Relaxed structures: Pm-3m VIr3(111) on P63/mmc Ru(0001)

1 cell of VIr3(111) on 4 of Ru(0001), with [01-1] along [11-20]; the film is strained by +0.5% and +0.5% in the plane and +0.0% along its normal. The learned potential PET-MAD placed the film on the substrate, for up to three pairs of terminations. DFT then relaxed up to 6 Å on each side of the interface, with the rest of the substrate held and the rest of the film rigid, and the same atoms of each slab alone.

The interface (18 Ir, 24 Ru and 6 V atoms), relaxed in r2SCAN+rVV10:
48
Lattice="5.3983 0 0 -2.6992 4.6751 0 0 0 38.4" pbc="T T F"
Ru 0.001 1.557 7.399
Ru 2.7 1.557 7.399
Ru -1.349 3.895 7.399
Ru 1.35 3.895 7.399
Ru 1.35 0.779 9.451
Ru 4.049 0.779 9.451
Ru 0 3.117 9.451
Ru 2.699 3.117 9.451
Ru -0.001 1.557 11.602
Ru 2.699 1.557 11.602
Ru -1.35 3.895 11.602
Ru 1.349 3.895 11.602
Ru 1.334 0.786 13.727
Ru 4.045 0.786 13.728
Ru -0.009 3.114 13.728
Ru 2.691 3.12 13.723
Ru 1.355 3.891 15.845
Ru 0 1.556 15.866
Ru 2.697 1.566 15.853
Ru -1.359 3.891 15.853
Ru 1.331 0.788 17.958
Ru 4.053 0.786 17.961
Ru -0.005 3.107 17.961
Ru 2.69 3.121 17.965
V -0.005 1.56 20.097
Ir 2.697 1.576 20.116
Ir -1.367 3.886 20.116
Ir 1.355 3.891 20.113
Ir 1.346 0.78 22.28
Ir 4.044 0.78 22.283
Ir -0.004 3.119 22.283
V 2.693 3.118 22.269
Ir 5.395 0.001 24.471
Ir 1.345 2.338 24.471
Ir 4.043 2.339 24.471
V -0.004 4.674 24.521
V 0.001 1.561 26.611
Ir 2.696 1.554 26.666
Ir -1.348 3.896 26.665
Ir 1.343 3.898 26.665
Ir 1.343 0.782 28.858
Ir 4.05 0.779 28.86
Ir -0.005 3.11 28.858
V 2.695 3.111 28.951
V 0.002 4.674 30.925
Ir 1.379 2.356 30.985
Ir 4.015 2.354 30.987
Ir 2.701 4.638 30.986

The strained slab of Pm-3m VIr3(111) alone (18 Ir and 6 V atoms), relaxed in r2SCAN+rVV10:
24
Lattice="5.3983 0 0 -2.6992 4.6751 0 0 0 24" pbc="T T F"
V -0.012 1.564 6.65
Ir 2.702 1.595 6.584
Ir -1.382 3.874 6.584
Ir 1.391 3.87 6.582
V 2.707 3.112 8.602
Ir 1.35 0.778 8.719
Ir 4.057 0.778 8.718
Ir 0.003 3.109 8.719
Ir -0.001 0.002 10.905
Ir 1.346 2.336 10.906
Ir 4.048 2.336 10.902
V 2.692 0.001 10.963
V 0.004 1.559 13.043
Ir 2.7 1.552 13.097
Ir -1.344 3.894 13.096
Ir 1.346 3.896 13.096
Ir 1.347 0.78 15.29
Ir 4.054 0.777 15.292
Ir -0.001 3.108 15.289
V 2.699 3.109 15.382
Ir 1.383 2.353 17.417
Ir 4.018 2.352 17.418
Ir 2.704 4.636 17.418
V 0.005 4.672 17.357
